Relaxed point defects in Ta2N (P-31m)

Each is one defect in a periodic cell, named by the atoms that it adds and removes. Nearby atoms may have rearranged, and its site needn't be the most stable one. Unless it was free, the lattice is the bulk crystal's, which may come from another functional.

Zn in place of one Ta atom (N24Ta47Zn), relaxed in r2SCAN:
72
Lattice="0 0 9.8561 5.2922 9.1664 0 -10.5844 0 0" pbc="T T T"
N -5.297 0 0.026
N -2.649 4.579 0.004
N 2.643 4.587 0.004
Zn -8.711 0 1.044
Ta -3.539 0 1.217
Ta -6.203 1.532 1.243
Ta -0.863 1.507 1.2
Ta -8.808 3.043 1.227
Ta -3.521 3.056 1.219
Ta -6.158 4.595 1.21
Ta -0.865 4.571 1.21
Ta -3.516 6.123 1.227
Ta 1.772 6.11 1.219
Ta -0.911 7.634 1.243
Ta -6.155 7.66 1.2
N -2.637 1.525 2.458
N -7.904 1.603 2.512
N 0.004 3.037 2.463
N -5.279 3.073 2.468
N -5.288 6.13 2.463
N 0.013 6.093 2.468
N -2.611 7.564 2.512
N 2.655 7.641 2.458
Ta -7.019 0 3.647
Ta -1.743 0 3.7
Ta -9.645 1.521 3.71
Ta -4.401 1.535 3.712
Ta -1.751 3.043 3.717
Ta -7.02 3.088 3.746
Ta -4.402 4.599 3.713
Ta 0.89 4.568 3.713
Ta -7.044 6.123 3.717
Ta -1.727 6.079 3.746
Ta -4.353 7.645 3.71
Ta 0.891 7.632 3.712
N -10.575 0 4.925
N -5.307 0 4.914
N -2.645 4.57 4.943
N 2.647 4.597 4.943
Ta -3.55 0 6.135
Ta -6.198 1.535 6.123
Ta -0.888 1.528 6.135
Ta -3.546 3.05 6.143
Ta 1.746 6.116 6.143
Ta -0.906 7.632 6.123
Ta 4.404 7.638 6.135
Ta -8.832 0 6.155
Ta 1.756 3.061 6.156
Ta -6.19 4.595 6.165
Ta -0.898 4.572 6.165
Ta -3.537 6.105 6.156
N -7.948 1.529 7.4
N -2.67 1.53 7.379
N -5.306 3.05 7.388
N -0.004 3.032 7.405
N -5.296 6.134 7.405
N -0.013 6.116 7.388
N -2.656 7.638 7.4
N 2.622 7.636 7.379
Ta -7.049 0 8.635
Ta -1.83 0 8.617
Ta -7.067 3.054 8.648
Ta -1.776 3.052 8.633
Ta -4.415 4.581 8.644
Ta 0.877 4.585 8.644
Ta -1.775 6.113 8.648
Ta 3.516 6.114 8.633
Ta -4.432 1.534 8.65
Ta 0.872 1.519 8.674
Ta -4.42 7.647 8.674
Ta 0.86 7.632 8.65
N -0.111 0 9.771
